Relaxed structures: P-6m2 WC(10-10) on Ia-3 In2O3(110)

9 cells of WC(10-10) on 1 of In2O3(110), with [1-210] along [1-1-1]; the film is strained by +0.9% and −2.5% in the plane and +0.5% along its normal. The learned potential PET-MAD placed the film on the substrate, for up to three pairs of terminations. DFT then relaxed up to 6 Å on each side of the interface, with the rest of the substrate held and the rest of the film rigid, and the same atoms of each slab alone.

The strained slab of P-6m2 WC(10-10) alone (45 C and 45 W atoms), relaxed in r2SCAN+rVV10:
90
Lattice="8.7904 0 0 -2.9301 8.2877 0 0 0 24" pbc="T T F"
C 0.843 0.49 6.647
C 3.773 0.49 6.647
C 6.703 0.49 6.647
C 0.843 3.252 6.647
C 3.773 3.252 6.647
C 6.703 3.252 6.647
C -2.087 6.015 6.647
C 0.843 6.015 6.647
C 3.773 6.015 6.647
W -0.622 1.871 7.266
W 2.308 1.871 7.266
W 5.238 1.871 7.266
W -0.622 4.634 7.266
W 2.308 4.634 7.266
W 5.238 4.634 7.266
W -0.622 7.396 7.266
W 2.308 7.396 7.266
W 5.238 7.396 7.266
C 2.308 0.49 8.982
C 5.238 0.49 8.982
C 8.168 0.49 8.982
C -0.623 3.252 8.982
C 2.308 3.252 8.982
C 5.238 3.252 8.982
C -0.623 6.015 8.982
C 2.307 6.015 8.982
C 5.237 6.015 8.982
W 0.842 1.871 9.814
W 3.773 1.871 9.814
W 6.703 1.871 9.814
W 0.843 4.634 9.814
W 3.773 4.634 9.814
W 6.703 4.634 9.814
W -2.088 7.396 9.814
W 0.843 7.396 9.814
W 3.773 7.396 9.814
C 0.842 0.489 11.498
C 3.772 0.489 11.498
C 6.702 0.489 11.498
C 0.842 3.252 11.498
C 3.772 3.252 11.498
C 6.702 3.252 11.498
C -2.088 6.014 11.498
C 0.842 6.014 11.498
C 3.772 6.014 11.498
W -0.622 1.872 12.34
W 2.308 1.872 12.34
W 5.238 1.872 12.34
W -0.622 4.634 12.34
W 2.308 4.634 12.34
W 5.239 4.634 12.34
W -0.622 7.397 12.34
W 2.308 7.397 12.34
W 5.238 7.397 12.34
C 2.309 0.487 14.027
C 5.24 0.487 14.027
C 8.17 0.487 14.027
C -0.621 3.249 14.027
C 2.309 3.249 14.027
C 5.24 3.249 14.027
C -0.621 6.012 14.027
C 2.309 6.012 14.027
C 5.24 6.012 14.027
W 0.844 1.871 14.882
W 3.774 1.871 14.882
W 6.705 1.871 14.882
W 0.844 4.633 14.882
W 3.774 4.633 14.882
W 6.705 4.633 14.882
W -2.086 7.396 14.882
W 0.844 7.396 14.882
W 3.774 7.396 14.882
C 0.844 0.487 16.593
C 3.774 0.487 16.593
C 6.704 0.487 16.593
C 0.844 3.25 16.593
C 3.774 3.25 16.593
C 6.704 3.25 16.593
C -2.086 6.012 16.593
C 0.844 6.012 16.593
C 3.774 6.012 16.593
W -0.621 1.871 17.33
W 2.309 1.871 17.33
W 5.239 1.871 17.33
W -0.621 4.633 17.33
W 2.309 4.633 17.33
W 5.239 4.633 17.33
W -0.621 7.396 17.33
W 2.309 7.396 17.33
W 5.239 7.396 17.33

The interface (45 C, 48 In, 72 O and 45 W atoms), relaxed in r2SCAN+rVV10:
210
Lattice="8.7904 0 0 -2.9301 8.2877 0 0 0 46.08" pbc="T T F"
O 5.238 4.043 6.604
O 7.971 2.082 6.663
O 3.271 1.745 6.834
O 2.665 6.654 6.834
In 1.256 2.319 6.902
In -1.455 4.167 7.024
In 1.458 8.286 7.017
O 0.714 4.318 7.116
O -2.014 6.248 7.137
In 4.649 6.015 7.193
In 4.574 2.972 8.345
O 0.418 7.234 8.531
O 5.415 0.959 8.589
O 0.979 1.196 8.626
In 1.666 5.467 8.606
In 7.533 1.316 8.68
O 3.728 4.884 8.835
O 4.901 7.501 8.829
O 6.699 3.355 8.911
In -1.678 7.342 8.927
O 0.862 4.142 10.126
O 3.621 2.295 10.186
In 4.191 0.141 10.263
O 6.532 5.861 10.43
In 1.471 2.06 10.524
In 4.378 6.213 10.489
O 2.234 6.554 10.525
In -1.255 3.996 10.739
O 8.112 1.843 10.757
O -0.832 8.263 10.81
In 1.661 5.041 12.031
O 5.007 0.755 12.112
O 5.007 7.531 12.108
O 3.887 4.938 12.172
In 4.199 2.83 12.271
In -1.662 6.974 12.271
O 1.973 2.9 12.431
O 6.29 3.239 12.371
O -0.429 5.159 12.435
In 7.129 1.175 12.512
O -0.69 8.175 13.742
O 1.973 6.181 13.806
In 4.199 6.355 13.825
O -0.429 2.224 14.002
In 4.395 0 14.066
In -1.465 4.144 14.066
O 6.29 6.064 14.129
In 1.661 1.933 14.306
O 3.887 2.107 14.325
O 6.55 0.113 14.389
In -1.269 7.113 15.619
O 6.29 3.129 15.697
O 3.887 5.387 15.7
O -0.429 5.049 15.76
In 7.522 1.314 15.86
In 1.661 5.458 15.86
O 0.853 0.757 16.024
O 1.973 3.35 15.96
O 0.853 7.533 16.02
In 4.199 3.247 16.101
O 3.783 8.286 17.331
In 7.129 4.283 17.414
O -2.24 6.439 17.395
O 3.62 1.735 17.591
In 1.465 2.072 17.654
O -0.69 2.408 17.718
In 4.395 6.216 17.654
O 2.24 5.992 17.914
In 1.661 8.149 17.895
O 5.007 4.146 17.978
In 7.522 0.897 19.208
O 0.957 0.794 19.349
O 2.077 3.387 19.285
O -0.853 4.899 19.289
In 4.199 2.83 19.449
In -1.662 6.974 19.449
O 0.429 7.383 19.548
O 5.431 1.015 19.612
O 4.903 7.044 19.608
In 1.269 5.319 19.689
O 5.17 4.031 20.92
O 7.833 2.037 20.983
In 1.269 2.211 21.002
In 4.395 0 21.243
In -1.465 4.144 21.243
O 2.501 6.368 21.179
O 3.36 1.92 21.307
In 4.592 6.077 21.484
O -1.973 6.25 21.503
O 0.69 4.257 21.566
In 4.597 2.983 22.779
O 5.446 0.931 22.871
O 0.961 1.244 22.865
O 0.44 7.257 22.865
In 7.522 1.319 23.029
O 3.772 4.911 23.149
In 1.665 5.443 23.07
O 4.927 7.493 23.111
O 6.718 3.412 23.225
In -1.648 7.4 23.259
In 4.24 0.144 24.521
O 3.546 2.288 24.5
In 1.491 2.087 24.797
O 0.885 4.199 24.771
O -2.084 5.91 24.789
In 4.44 6.197 24.807
O 2.237 6.564 24.898
O -0.602 1.952 25.023
O 2.146 0.057 25.139
In -1.274 4.025 25.148
O 5.328 0.923 26.064
O 3.85 4.691 26.111
O 5.131 7.632 26.147
In 4.419 2.759 26.491
In 1.855 5.151 26.463
In -1.693 7.164 26.571
In 7.253 1.164 26.715
O 6.437 3.376 26.841
O 2.086 2.416 27.179
O -0.559 5.319 27.196
C 1.975 2.26 28.542
C -0.909 5.045 28.531
C 4.814 2.248 28.748
C 7.869 2.177 28.707
C 1.936 5.003 28.664
C -1.003 7.764 28.667
C 4.88 5.043 28.799
C 1.953 7.774 28.795
C 4.867 7.776 28.888
W 6.355 3.613 29.246
W 0.493 0.841 29.447
W 3.425 0.855 29.425
W 0.491 3.615 29.39
W 3.443 3.639 29.448
W 0.5 6.415 29.424
W 6.326 0.838 29.476
W 3.412 6.395 29.452
W 6.323 6.38 29.451
C 0.488 2.243 31.092
C 3.408 2.247 31.106
C 6.345 2.257 31.08
C 0.484 4.998 31.083
C 3.414 5.001 31.12
C 6.357 4.987 31.073
C -2.442 7.76 31.131
C 0.48 7.765 31.11
C 3.413 7.76 31.146
W -0.984 3.623 31.92
W 1.947 3.622 31.941
W 4.885 3.621 31.937
W 1.946 0.859 31.951
W 4.878 0.862 31.952
W 7.809 0.863 31.956
W -0.977 6.379 31.95
W 1.942 6.383 31.957
W 4.886 6.379 31.954
C 1.95 2.24 33.629
C 4.88 2.24 33.629
C 7.81 2.24 33.629
C -0.98 5.002 33.629
C 1.95 5.002 33.629
C 4.88 5.002 33.629
C -0.98 7.765 33.629
C 1.95 7.765 33.629
C 4.88 7.765 33.629
W 0.486 0.86 34.471
W 3.416 0.86 34.471
W 6.346 0.86 34.471
W 0.486 3.622 34.471
W 3.416 3.622 34.471
W 6.346 3.622 34.471
W 0.486 6.385 34.471
W 3.416 6.385 34.471
W 6.347 6.385 34.471
C 0.487 2.237 36.158
C 3.418 2.237 36.158
C 6.348 2.237 36.158
C 0.487 5 36.158
C 3.418 5 36.158
C 6.348 5 36.158
C -2.443 7.762 36.158
C 0.487 7.762 36.158
C 3.418 7.762 36.158
W 1.952 0.859 37.013
W 4.882 0.859 37.013
W 7.813 0.859 37.013
W -0.978 3.621 37.013
W 1.952 3.621 37.013
W 4.882 3.621 37.013
W -0.978 6.384 37.013
W 1.952 6.384 37.013
W 4.882 6.384 37.013
C 1.952 2.238 38.724
C 4.882 2.238 38.724
C 7.812 2.238 38.724
C -0.978 5 38.724
C 1.952 5 38.724
C 4.882 5 38.724
C -0.978 7.763 38.724
C 1.952 7.763 38.724
C 4.882 7.763 38.724
W 0.487 0.858 39.461
W 3.417 0.858 39.461
W 6.347 0.858 39.461
W 0.487 3.621 39.461
W 3.417 3.621 39.461
W 6.347 3.621 39.461
W 0.487 6.383 39.461
W 3.417 6.383 39.461
W 6.347 6.383 39.461
